Relaxed structures from a DFT study of a free-standing (100) film of 6 cation layers cut from rutile (P42/mnm) GeO2; bare

They can include metastable forms, forms that only their symmetry keeps from distorting, and reference structures, such as a clean host or a free molecule. Many lattices were held, and may come from another functional. Learned potentials proposed many of the starting structures, and made any amorphous part.

A film (6 Ge and 12 O atoms), relaxed in r2SCAN+rVV10:
18
Lattice="2.8746 0 0 0 4.4042 0 0 0 27" pbc="T T F"
O 1.43 3.796 7.021
Ge 2.868 4.332 7.989
O 1.43 1.011 8.758
O 2.868 3.135 9.383
Ge 1.43 2.208 10.19
O 2.868 1.343 11.032
O 1.43 3.543 11.557
Ge 2.867 0.007 12.398
O 1.43 0.875 13.241
O 2.867 3.077 13.759
Ge 1.429 2.209 14.602
O 2.866 1.341 15.443
O 1.429 3.546 15.968
Ge 2.866 0.006 16.81
O 1.428 0.934 17.617
O 2.865 3.213 18.242
Ge 1.427 2.13 19.011
O 2.865 1.594 19.979
